Relaxed structures: Pm-3m TiRu(100) on R3c Ag3AsS3(11-20)

6 cells of TiRu(100) on 1 of Ag3AsS3(11-20), with [012] along [1-10-1]; the film is strained by +1.0% and −3.9% in the plane and +0.7% along its normal. The learned potential PET-MAD placed the film on the substrate, for up to three pairs of terminations. DFT then relaxed up to 6 Å on each side of the interface, with the rest of the substrate held and the rest of the film rigid, and the same atoms of each slab alone.

The interface (30 Ag, 10 As, 24 Ru, 30 S and 24 Ti atoms), relaxed in r2SCAN+rVV10:
118
Lattice="6.8511 0 0 -3.0532 7.9772 0 0 0 51.2" pbc="T T F"
S 1.017 4.064 6.653
S 5.815 0.233 7.132
Ag -1.056 2.794 7.227
Ag -0.698 5.55 7.42
Ag 0.678 7.84 8.372
As 2.194 4.741 8.472
S 3.59 2.913 8.572
As 0.295 0.805 8.837
S -1.448 6.929 9.195
Ag -1.381 3.795 9.963
S 1.023 4.209 10.407
S 5.685 0.377 10.553
Ag 3.119 1.812 10.733
Ag 0.36 6.391 11.333
Ag 3.535 6.383 11.736
Ag -0.125 1.601 12.348
S 4.467 4.244 12.404
S 2.37 0.349 12.53
Ag 2.184 3.764 13.124
S 2.108 6.998 14.062
As 3.847 0.886 14.188
As -1.105 4.875 14.188
S 0.209 3.009 14.315
Ag -2.768 7.753 15.253
S 4.269 4.338 15.847
S 2.568 0.255 15.973
Ag 1.774 5.59 16.028
Ag 1.636 2.394 16.641
Ag 5.061 2.394 17.093
Ag -1.651 5.59 17.705
S 5.993 0.255 17.761
S 0.843 4.338 17.887
Ag 0.657 7.753 18.481
S 3.634 3.009 19.419
As 0.422 0.886 19.546
As 2.321 4.875 19.546
S -1.318 6.998 19.672
Ag -1.242 3.764 20.61
S 5.795 0.349 21.204
S 1.041 4.244 21.33
Ag 3.301 1.601 21.386
Ag 0.109 6.383 21.998
Ag 3.535 6.383 22.45
Ag -0.125 1.601 23.062
S 4.467 4.244 23.118
S 2.37 0.349 23.244
Ag 2.184 3.764 23.838
S 2.108 6.998 24.776
As 3.847 0.886 24.903
As -1.105 4.875 24.903
S 0.209 3.009 25.029
Ag -2.768 7.753 25.967
S 4.269 4.338 26.561
S 2.568 0.255 26.687
Ag 1.774 5.59 26.743
Ag 1.9 2.392 27.667
Ag 4.91 2.636 28.202
Ag -1.912 5.8 28.328
S 6.084 0.463 28.371
S 1.131 4.439 28.796
Ag 0.87 7.74 29.112
As 0.612 1.114 30.053
As 2.854 5.062 30.179
S -1.188 7.17 30.179
S 3.955 3.092 30.565
Ag 5.17 0.36 31.635
Ag -0.66 3.262 31.742
Ag 0.88 5.68 31.806
S 2.224 1.802 32.823
S -2.162 6.88 32.916
Ti 0.099 1.06 33.68
Ti 4.309 2.375 33.738
Ti -0.038 7.69 33.748
Ti 1.345 3.742 33.838
Ti -1.302 4.943 33.891
Ti 2.607 6.351 33.852
Ru 4.973 0.378 35.355
Ru 2.194 1.707 35.356
Ru -0.599 3.018 35.386
Ru 3.454 4.356 35.356
Ru 0.652 5.693 35.388
Ru -2.142 7.01 35.394
Ti 0.156 1.032 36.899
Ti 4.211 2.369 36.906
Ti 1.427 3.692 36.93
Ti -1.375 5.022 36.942
Ti 2.691 6.352 36.934
Ti -0.104 7.69 36.911
Ru 4.979 0.373 38.434
Ru 2.187 1.699 38.421
Ru -0.605 3.026 38.442
Ru 3.452 4.358 38.439
Ru 0.659 5.691 38.441
Ru -2.132 7.022 38.43
Ti 0.156 1.037 40.014
Ti 4.215 2.367 40.014
Ti 1.422 3.696 40.014
Ti -1.37 5.026 40.014
Ti 2.688 6.355 40.014
Ti -0.104 7.685 40.014
Ru 4.979 0.371 41.489
Ru 2.187 1.701 41.489
Ru -0.606 3.03 41.489
Ru 3.453 4.36 41.489
Ru 0.66 5.689 41.489
Ru -2.132 7.019 41.489
Ti 0.157 1.035 43.134
Ti 4.216 2.365 43.134
Ti 1.423 3.694 43.134
Ti -1.369 5.024 43.134
Ti 2.689 6.353 43.134
Ti -0.103 7.683 43.134
Ru 4.979 0.37 44.394
Ru 2.186 1.699 44.394
Ru -0.607 3.029 44.394
Ru 3.452 4.359 44.394
Ru 0.659 5.688 44.394
Ru -2.133 7.018 44.394

The strained slab of Pm-3m TiRu(100) alone (24 Ru and 24 Ti atoms), relaxed in r2SCAN+rVV10:
48
Lattice="6.8511 0 0 -3.0532 7.9772 0 0 0 24" pbc="T T F"
Ti 2.64 1.212 6.761
Ti -0.152 2.542 6.761
Ti 3.906 3.871 6.761
Ti 1.114 5.201 6.761
Ti -1.679 6.53 6.761
Ti 2.38 7.86 6.761
Ru 0.614 0.554 8.171
Ru 4.672 1.883 8.171
Ru 1.88 3.213 8.171
Ru -0.913 4.542 8.171
Ru 3.146 5.872 8.171
Ru 0.353 7.201 8.171
Ti 2.642 1.216 9.789
Ti -0.151 2.546 9.789
Ti 3.908 3.875 9.789
Ti 1.115 5.205 9.789
Ti -1.677 6.534 9.789
Ti 2.381 7.864 9.789
Ru 0.613 0.552 11.286
Ru 4.671 1.881 11.286
Ru 1.879 3.211 11.286
Ru -0.914 4.54 11.286
Ru 3.144 5.87 11.286
Ru 0.352 7.199 11.286
Ti 2.642 1.217 12.87
Ti -0.151 2.546 12.87
Ti 3.908 3.876 12.87
Ti 1.115 5.205 12.87
Ti -1.678 6.535 12.87
Ti 2.381 7.864 12.87
Ru 0.613 0.551 14.346
Ru 4.672 1.88 14.346
Ru 1.879 3.21 14.346
Ru -0.913 4.539 14.346
Ru 3.145 5.869 14.346
Ru 0.353 7.198 14.346
Ti 2.642 1.214 15.99
Ti -0.15 2.544 15.99
Ti 3.908 3.873 15.99
Ti 1.116 5.203 15.99
Ti -1.677 6.532 15.99
Ti 2.382 7.862 15.99
Ru 0.613 0.549 17.25
Ru 4.671 1.879 17.25
Ru 1.879 3.208 17.25
Ru -0.914 4.538 17.25
Ru 3.144 5.867 17.25
Ru 0.352 7.197 17.25

The interface (30 Ag, 10 As, 24 Ru, 30 S and 24 Ti atoms), relaxed in r2SCAN+rVV10:
118
Lattice="6.8511 0 0 -3.0532 7.9772 0 0 0 51.2" pbc="T T F"
S 1.017 4.064 6.721
S 5.815 0.233 7.201
Ag -1.056 2.794 7.295
Ag -0.698 5.55 7.489
Ag 0.678 7.84 8.44
As 2.194 4.741 8.541
S 3.59 2.913 8.64
As 0.295 0.805 8.906
S -1.448 6.929 9.264
Ag -1.381 3.795 10.031
S 1.023 4.209 10.475
S 5.685 0.377 10.621
Ag 3.119 1.812 10.802
Ag 0.36 6.391 11.401
Ag 3.535 6.383 11.805
Ag -0.125 1.601 12.417
S 4.467 4.244 12.472
S 2.37 0.349 12.599
Ag 2.184 3.764 13.192
S 2.108 6.998 14.13
As 3.847 0.886 14.257
As -1.105 4.875 14.257
S 0.209 3.009 14.383
Ag -2.768 7.753 15.322
S 4.269 4.338 15.915
S 2.568 0.255 16.042
Ag 1.774 5.59 16.097
Ag 1.636 2.394 16.709
Ag 5.061 2.394 17.162
S 5.993 0.255 17.829
Ag -1.651 5.59 17.774
S 0.843 4.338 17.956
Ag 0.657 7.753 18.549
S 3.634 3.009 19.487
As 0.422 0.886 19.614
As 2.321 4.875 19.614
S -1.318 6.998 19.741
Ag -1.242 3.764 20.679
S 5.795 0.349 21.272
S 1.041 4.244 21.399
Ag 3.301 1.601 21.454
Ag 0.109 6.383 22.066
Ag 3.535 6.383 22.519
Ag -0.125 1.601 23.131
S 4.467 4.244 23.186
S 2.37 0.349 23.313
Ag 2.184 3.764 23.906
S 2.108 6.998 24.845
As 3.847 0.886 24.971
As -1.105 4.875 24.971
S 0.209 3.009 25.098
Ag -2.768 7.753 26.036
S 4.269 4.338 26.629
S 2.568 0.255 26.756
Ag 1.774 5.59 26.811
Ag 1.796 2.325 27.683
Ag 5.017 2.431 27.887
Ag -1.043 5.865 27.893
S 5.95 0.347 28.629
S 0.918 4.307 28.735
Ag 0.831 7.844 29.722
As 0.683 0.975 30.118
S -1.415 6.919 30.128
S 4.013 3.53 30.196
As 2.238 4.856 30.526
Ag 4.018 1.831 32.015
Ag -1.615 4.696 32.08
Ag -0.155 7.197 32.246
S 1.329 3.608 32.415
S -0.097 0.524 32.551
Ru 1.867 1.4 33.807
Ru -0.621 2.575 33.837
Ru 1.862 7.952 33.919
Ru 3.167 3.951 33.98
Ru 0.52 5.159 33.986
Ru -2.412 6.705 33.955
Ti 4.063 1.971 35.212
Ti -0.301 7.302 35.224
Ti -1.543 4.636 35.261
Ti 2.491 5.948 35.35
Ti -0.004 0.647 35.38
Ti 1.257 3.273 35.383
Ru 2.029 1.298 36.914
Ru -0.788 2.638 36.914
Ru 3.294 3.958 36.934
Ru 0.469 5.305 36.938
Ru -2.302 6.615 36.925
Ru 1.74 7.956 36.913
Ti -0.016 0.635 38.421
Ti 4.044 1.966 38.393
Ti 1.251 3.299 38.424
Ti -1.544 4.627 38.403
Ti 2.511 5.955 38.413
Ti -0.275 7.284 38.395
Ru 2.013 1.301 39.972
Ru -0.78 2.631 39.972
Ru 3.279 3.96 39.972
Ru 0.486 5.29 39.972
Ru -2.306 6.619 39.972
Ru 1.752 7.949 39.972
Ti -0.017 0.637 41.499
Ti 4.041 1.967 41.499
Ti 1.249 3.296 41.499
Ti -1.544 4.626 41.499
Ti 2.515 5.955 41.499
Ti -0.278 7.285 41.499
Ru 2.013 1.299 43.082
Ru -0.78 2.628 43.082
Ru 3.279 3.958 43.082
Ru 0.486 5.287 43.082
Ru -2.306 6.617 43.082
Ru 1.752 7.946 43.082
Ti -0.012 0.643 44.536
Ti 4.046 1.973 44.536
Ti 1.254 3.302 44.536
Ti -1.539 4.632 44.536
Ti 2.52 5.961 44.536
Ti -0.273 7.291 44.536

The strained slab of Pm-3m TiRu(100) alone (24 Ru and 24 Ti atoms), relaxed in r2SCAN+rVV10:
48
Lattice="6.8511 0 0 -3.0532 7.9772 0 0 0 24" pbc="T T F"
Ru 2.018 1.306 6.724
Ru -0.775 2.635 6.724
Ru 3.284 3.965 6.724
Ru 0.491 5.294 6.724
Ru -2.301 6.624 6.724
Ru 1.757 7.953 6.724
Ti -0.011 0.642 8.002
Ti 4.048 1.971 8.002
Ti 1.255 3.301 8.002
Ti -1.537 4.63 8.002
Ti 2.521 5.96 8.002
Ti -0.271 7.289 8.002
Ru 2.018 1.306 9.65
Ru -0.774 2.636 9.65
Ru 3.284 3.966 9.65
Ru 0.492 5.295 9.65
Ru -2.301 6.625 9.65
Ru 1.758 7.954 9.65
Ti -0.011 0.642 11.115
Ti 4.048 1.972 11.115
Ti 1.255 3.301 11.115
Ti -1.537 4.631 11.115
Ti 2.521 5.96 11.115
Ti -0.271 7.29 11.115
Ru 2.018 1.307 12.69
Ru -0.774 2.636 12.69
Ru 3.284 3.966 12.69
Ru 0.492 5.295 12.69
Ru -2.301 6.625 12.69
Ru 1.758 7.954 12.69
Ti -0.012 0.643 14.217
Ti 4.047 1.973 14.217
Ti 1.254 3.302 14.217
Ti -1.538 4.632 14.217
Ti 2.52 5.961 14.217
Ti -0.272 7.291 14.217
Ru 2.018 1.305 15.8
Ru -0.774 2.634 15.8
Ru 3.284 3.964 15.8
Ru 0.492 5.293 15.8
Ru -2.301 6.623 15.8
Ru 1.758 7.952 15.8
Ti -0.007 0.649 17.254
Ti 4.052 1.979 17.254
Ti 1.259 3.308 17.254
Ti -1.534 4.638 17.254
Ti 2.525 5.967 17.254
Ti -0.267 7.297 17.254
